Relaxed structures: P63/mmc C(0001) on Cmcm HfGe2(021)

18 cells of C(0001) on 3 of HfGe2(021), with [1-100] along [1-12]; the film is strained by +2.0% and −1.3% in the plane and +0.2% along its normal. The learned potential PET-MAD placed the film on the substrate, for up to three pairs of terminations. DFT then relaxed up to 6 Å on each side of the interface, with the rest of the substrate held and the rest of the film rigid, and the same atoms of each slab alone.

The strained slab of P63/mmc C(0001) alone (C144), relaxed in r2SCAN+rVV10:
144
Lattice="-1.8899 8.3498 0 -11.3392 0 0 0 0 24" pbc="T T F"
C -10.469 0.229 7
C -2.903 0.228 6.999
C -8.057 0.697 7
C -0.489 0.696 6.999
C -9.415 1.165 6.999
C -5.641 1.157 7
C -6.998 1.627 6.999
C -3.225 1.615 7
C -4.582 2.088 6.999
C -0.812 2.083 7
C -9.735 2.552 6.999
C -2.17 2.55 6.999
C -11.095 3.016 6.999
C -7.319 3.014 7
C -8.677 3.483 6.999
C -4.903 3.475 7
C -6.261 3.945 6.999
C -2.488 3.938 7
C -11.411 4.404 7
C -3.846 4.407 6.999
C -9.001 4.869 6.999
C -1.431 4.87 6.999
C -10.358 5.341 6.999
C -6.585 5.332 7
C -7.944 5.801 6.999
C -4.168 5.793 7
C -5.526 6.262 6.999
C -1.754 6.256 7
C -10.679 6.728 7
C -3.112 6.726 6.998
C -12.039 7.192 6.999
C -8.265 7.188 7
C -5.852 7.648 7
C -9.622 7.66 6.999
C -7.208 8.121 6.999
C -3.434 8.112 7
C -10.479 0.342 10.377
C -6.709 0.338 10.376
C -8.066 0.81 10.377
C -4.293 0.802 10.375
C -5.652 1.27 10.377
C -1.879 1.27 10.375
C -10.801 1.729 10.376
C -3.238 1.736 10.377
C -8.389 2.198 10.376
C -0.82 2.198 10.377
C -9.747 2.665 10.377
C -5.971 2.658 10.375
C -7.329 3.126 10.377
C -3.558 3.124 10.375
C -4.916 3.592 10.377
C -1.143 3.585 10.376
C -10.067 4.053 10.376
C -2.5 4.054 10.377
C -11.427 4.518 10.377
C -7.651 4.513 10.376
C -9.009 4.983 10.377
C -5.237 4.979 10.375
C -6.596 5.446 10.377
C -2.821 5.442 10.375
C -11.749 5.905 10.376
C -4.179 5.91 10.377
C -9.332 6.37 10.376
C -1.767 6.377 10.377
C -10.691 6.836 10.377
C -6.917 6.833 10.375
C -8.276 7.301 10.377
C -4.502 7.297 10.376
C -5.86 7.765 10.377
C -2.09 7.764 10.375
C -11.009 8.225 10.376
C -3.448 8.232 10.377
C -10.45 0.268 13.738
C -2.885 0.27 13.738
C -8.035 0.731 13.738
C -0.47 0.734 13.738
C -9.395 1.198 13.738
C -5.62 1.195 13.738
C -6.98 1.661 13.738
C -3.205 1.659 13.738
C -4.565 2.125 13.738
C -0.79 2.123 13.738
C -9.715 2.587 13.738
C -2.15 2.589 13.738
C -11.075 3.053 13.738
C -7.3 3.051 13.738
C -8.66 3.517 13.738
C -4.885 3.515 13.738
C -6.245 3.981 13.738
C -2.47 3.978 13.738
C -11.395 4.442 13.738
C -3.83 4.445 13.738
C -8.98 4.906 13.738
C -1.415 4.909 13.738
C -10.34 5.372 13.738
C -6.565 5.37 13.738
C -7.925 5.836 13.738
C -4.15 5.834 13.738
C -5.51 6.3 13.738
C -1.735 6.298 13.738
C -10.66 6.762 13.738
C -3.095 6.764 13.738
C -12.02 7.228 13.738
C -8.245 7.226 13.738
C -9.605 7.692 13.738
C -5.83 7.689 13.738
C -7.19 8.156 13.738
C -3.415 8.153 13.738
C -10.481 0.265 17.25
C -6.706 0.263 17.249
C -8.066 0.729 17.25
C -4.291 0.727 17.249
C -5.651 1.193 17.25
C -1.876 1.19 17.249
C -10.801 1.654 17.249
C -3.236 1.657 17.25
C -8.386 2.118 17.249
C -0.821 2.12 17.25
C -9.746 2.584 17.25
C -5.971 2.582 17.249
C -7.331 3.048 17.25
C -3.556 3.046 17.249
C -4.916 3.512 17.25
C -1.141 3.51 17.249
C -10.066 3.974 17.249
C -2.501 3.976 17.25
C -11.426 4.44 17.25
C -7.651 4.438 17.249
C -9.011 4.904 17.25
C -5.236 4.901 17.249
C -6.596 5.368 17.25
C -2.821 5.365 17.249
C -11.746 5.829 17.249
C -4.181 5.832 17.25
C -9.331 6.293 17.249
C -1.766 6.295 17.25
C -10.691 6.759 17.25
C -6.916 6.757 17.249
C -8.276 7.223 17.25
C -4.501 7.221 17.249
C -5.861 7.687 17.25
C -2.086 7.685 17.249
C -11.011 8.149 17.249
C -3.446 8.151 17.25
